Relaxed structures from a DFT study of interstitial N at the 1/2⟨110⟩ edge dislocation in Cu (Fm-3m)

They can include metastable forms and reference structures, such as a clean host or a free molecule. Learned potentials proposed many of the starting structures, and made any amorphous part.

The defect in the perfect supercell (Cu288N), relaxed in PBEsol with the first 44 atoms held:
289
Lattice="20.1574 0 0 10.0787 18.5157 0 0 0 8.7284" pbc="T T T"
Cu 7.559 6.172 0
Cu 10.079 6.172 0
Cu 17.638 12.344 0
Cu 20.157 12.344 0
Cu 8.819 2.057 0.727
Cu 13.858 8.229 0.727
Cu 23.937 8.229 0.727
Cu 18.898 14.401 0.727
Cu 7.559 4.115 1.455
Cu 10.079 4.115 1.455
Cu 17.638 10.287 1.455
Cu 20.157 10.287 1.455
Cu 8.819 0 2.182
Cu 6.299 6.172 2.182
Cu 8.819 6.172 2.182
Cu 11.339 6.172 2.182
Cu 18.898 12.344 2.182
Cu 8.819 4.115 3.637
Cu 16.378 10.287 3.637
Cu 18.898 10.287 3.637
Cu 21.417 10.287 3.637
Cu 18.898 16.458 3.637
Cu 7.559 6.172 4.364
Cu 10.079 6.172 4.364
Cu 17.638 12.344 4.364
Cu 20.157 12.344 4.364
Cu 8.819 2.057 5.092
Cu 13.858 8.229 5.092
Cu 23.937 8.229 5.092
Cu 18.898 14.401 5.092
Cu 7.559 4.115 5.819
Cu 10.079 4.115 5.819
Cu 17.638 10.287 5.819
Cu 20.157 10.287 5.819
Cu 8.819 0 6.546
Cu 6.299 6.172 6.546
Cu 8.819 6.172 6.546
Cu 11.339 6.172 6.546
Cu 18.898 12.344 6.546
Cu 8.819 4.115 8.001
Cu 16.378 10.287 8.001
Cu 18.898 10.287 8.001
Cu 21.417 10.287 8.001
Cu 18.898 16.458 8.001
Cu 2.552 0.006 0
Cu 5.053 0.003 0
Cu 7.563 0.001 0.001
Cu 10.072 0 0.001
Cu 12.58 0.001 0
Cu 15.079 0.004 0.001
Cu 12.598 6.17 0
Cu 7.555 12.325 0.006
Cu 10.085 12.326 0.005
Cu 12.608 12.333 -0.001
Cu 25.189 12.331 0.002
Cu 1.279 2.087 0.726
Cu 3.792 2.064 0.731
Cu 6.304 2.06 0.73
Cu 11.331 2.059 0.732
Cu 13.841 2.063 0.733
Cu 16.355 2.084 0.729
Cu 18.895 2.102 0.719
Cu 6.298 8.223 0.73
Cu 8.819 8.224 0.73
Cu 11.34 8.224 0.73
Cu 16.377 8.235 0.725
Cu 18.898 8.235 0.725
Cu 21.419 8.236 0.725
Cu 8.822 14.357 0.737
Cu 11.361 14.376 0.728
Cu 13.874 14.396 0.724
Cu 16.385 14.4 0.723
Cu 21.413 14.399 0.725
Cu 23.924 14.394 0.725
Cu 26.438 14.371 0.73
N 28.975 17.487 0.729
Cu 20.161 4.134 1.449
Cu 2.528 4.128 1.454
Cu 5.044 4.119 1.456
Cu 12.593 4.117 1.458
Cu 15.109 4.126 1.456
Cu 17.632 4.133 1.45
Cu 7.558 10.274 1.461
Cu 10.08 10.275 1.46
Cu 12.6 10.282 1.456
Cu 15.118 10.288 1.455
Cu 22.678 10.289 1.456
Cu 25.196 10.281 1.457
Cu 10.173 16.392 1.501
Cu 27.629 16.382 1.502
Cu 12.637 16.455 1.457
Cu 15.136 16.458 1.456
Cu 17.644 16.459 1.454
Cu 20.154 16.458 1.454
Cu 22.663 16.456 1.456
Cu 25.164 16.453 1.456
Cu 1.295 0.017 2.198
Cu 3.798 0.006 2.184
Cu 6.307 0.002 2.183
Cu 11.33 0.001 2.183
Cu 13.838 0.001 2.185
Cu 16.34 0.013 2.201
Cu 3.783 6.177 2.184
Cu 13.855 6.176 2.184
Cu 16.376 6.181 2.179
Cu 18.897 6.183 2.176
Cu 21.419 6.183 2.178
Cu 8.82 12.326 2.194
Cu 11.341 12.332 2.188
Cu 13.86 12.344 2.18
Cu 16.38 12.344 2.181
Cu 21.417 12.343 2.182
Cu 23.937 12.343 2.182
Cu 26.455 12.329 2.19
Cu 18.893 0.08 2.277
Cu 2.531 2.069 2.909
Cu 5.046 2.062 2.914
Cu 7.56 2.059 2.912
Cu 10.074 2.058 2.912
Cu 12.589 2.06 2.915
Cu 15.102 2.068 2.911
Cu 17.619 2.089 2.914
Cu 20.17 2.089 2.912
Cu 5.041 8.231 2.912
Cu 7.559 8.225 2.914
Cu 10.078 8.225 2.913
Cu 12.596 8.23 2.912
Cu 15.117 8.231 2.909
Cu 17.637 8.235 2.907
Cu 20.158 8.235 2.906
Cu 22.679 8.232 2.909
Cu 10.085 14.381 2.933
Cu 12.606 14.4 2.908
Cu 15.123 14.402 2.906
Cu 17.641 14.401 2.908
Cu 20.157 14.4 2.907
Cu 22.674 14.399 2.908
Cu 25.19 14.397 2.91
Cu 27.71 14.375 2.936
Cu 3.784 4.119 3.639
Cu 6.302 4.117 3.638
Cu 11.335 4.116 3.639
Cu 13.852 4.118 3.641
Cu 16.369 4.13 3.636
Cu 18.896 4.133 3.631
Cu 21.423 4.13 3.634
Cu 6.3 10.282 3.642
Cu 8.819 10.28 3.645
Cu 11.338 10.282 3.643
Cu 13.859 10.287 3.637
Cu 23.937 10.287 3.637
Cu 13.878 16.46 3.64
Cu 16.389 16.459 3.637
Cu 21.409 16.457 3.636
Cu 23.92 16.458 3.64
Cu 11.367 16.455 3.654
Cu 26.431 16.453 3.654
Cu 28.977 16.451 3.664
Cu 0.017 0.009 4.38
Cu 2.539 0.006 4.365
Cu 5.052 0.003 4.366
Cu 7.562 0.001 4.365
Cu 10.074 0 4.365
Cu 12.584 0.001 4.367
Cu 15.096 0.002 4.366
Cu 17.618 0.009 4.382
Cu 5.041 6.173 4.365
Cu 12.596 6.173 4.365
Cu 15.115 6.176 4.364
Cu 17.636 6.183 4.359
Cu 20.157 6.184 4.358
Cu 22.678 6.176 4.364
Cu 7.558 12.333 4.379
Cu 10.08 12.335 4.378
Cu 12.601 12.341 4.363
Cu 15.121 12.343 4.362
Cu 22.675 12.341 4.362
Cu 25.194 12.34 4.364
Cu 1.271 2.07 5.084
Cu 3.786 2.061 5.095
Cu 6.302 2.06 5.095
Cu 11.334 2.058 5.096
Cu 13.849 2.06 5.096
Cu 16.363 2.068 5.087
Cu 18.895 2.067 5.078
Cu 6.3 8.226 5.095
Cu 8.819 8.225 5.095
Cu 11.339 8.226 5.094
Cu 16.377 8.233 5.089
Cu 18.897 8.234 5.089
Cu 21.417 8.233 5.089
Cu 8.821 14.393 5.107
Cu 11.353 14.391 5.098
Cu 13.867 14.399 5.088
Cu 16.383 14.4 5.088
Cu 21.415 14.398 5.088
Cu 23.931 14.398 5.089
Cu 26.445 14.389 5.101
Cu 2.522 4.119 5.82
Cu 5.042 4.117 5.821
Cu 12.595 4.116 5.822
Cu 15.115 4.117 5.821
Cu 17.636 4.124 5.806
Cu 20.158 4.125 5.805
Cu 7.559 10.275 5.826
Cu 10.081 10.276 5.825
Cu 12.601 10.283 5.819
Cu 15.12 10.286 5.818
Cu 22.675 10.285 5.818
Cu 25.195 10.282 5.82
Cu 10.098 16.45 5.804
Cu 12.62 16.457 5.82
Cu 15.133 16.458 5.818
Cu 17.643 16.458 5.819
Cu 20.155 16.458 5.818
Cu 22.665 16.455 5.819
Cu 25.177 16.453 5.821
Cu 27.699 16.451 5.807
Cu 1.285 0.006 6.533
Cu 3.796 0.001 6.545
Cu 6.308 0.001 6.548
Cu 11.328 -0.001 6.547
Cu 13.838 -0.001 6.545
Cu 16.349 0.004 6.532
Cu 18.897 0.009 6.523
Cu 3.779 6.172 6.546
Cu 13.858 6.172 6.547
Cu 16.379 6.177 6.541
Cu 18.898 6.179 6.538
Cu 21.416 6.177 6.541
Cu 11.347 12.329 6.548
Cu 13.864 12.341 6.543
Cu 16.382 12.342 6.544
Cu 21.415 12.342 6.545
Cu 23.933 12.34 6.544
Cu 8.82 12.326 6.553
Cu 26.451 12.329 6.55
Cu 20.163 2.083 7.25
Cu 2.526 2.062 7.274
Cu 5.043 2.059 7.277
Cu 7.56 2.058 7.276
Cu 10.076 2.057 7.275
Cu 12.593 2.057 7.278
Cu 15.11 2.059 7.277
Cu 17.631 2.079 7.252
Cu 5.038 8.226 7.274
Cu 7.559 8.224 7.277
Cu 10.079 8.224 7.276
Cu 12.6 8.227 7.274
Cu 15.12 8.228 7.271
Cu 17.639 8.234 7.27
Cu 20.158 8.234 7.269
Cu 22.675 8.228 7.271
Cu 10.097 14.369 7.271
Cu 12.614 14.391 7.273
Cu 15.127 14.398 7.269
Cu 17.642 14.4 7.272
Cu 20.157 14.399 7.271
Cu 22.671 14.397 7.27
Cu 25.185 14.39 7.275
Cu 27.704 14.37 7.273
Cu 28.98 16.38 7.909
Cu 3.78 4.115 8.002
Cu 6.3 4.116 8.002
Cu 11.337 4.115 8.003
Cu 13.857 4.115 8.004
Cu 16.375 4.127 7.996
Cu 18.897 4.133 7.99
Cu 21.419 4.129 7.994
Cu 6.298 10.276 8.005
Cu 8.82 10.276 8.008
Cu 11.341 10.277 8.005
Cu 13.862 10.283 8
Cu 23.934 10.282 8
Cu 11.376 16.445 7.986
Cu 26.421 16.442 7.987
Cu 13.879 16.457 8
Cu 16.386 16.457 8.001
Cu 21.41 16.456 8.001
Cu 23.919 16.453 8.001
Cu 0.087 0.075 8.685
Cu 17.541 0.068 8.686
Cu 5.038 6.17 8.727
Cu 15.117 6.177 8.727
Cu 17.637 6.183 8.723
Cu 20.159 6.185 8.723
Cu 22.678 6.177 8.727
Cu 15.123 12.341 8.725
Cu 22.672 12.34 8.727
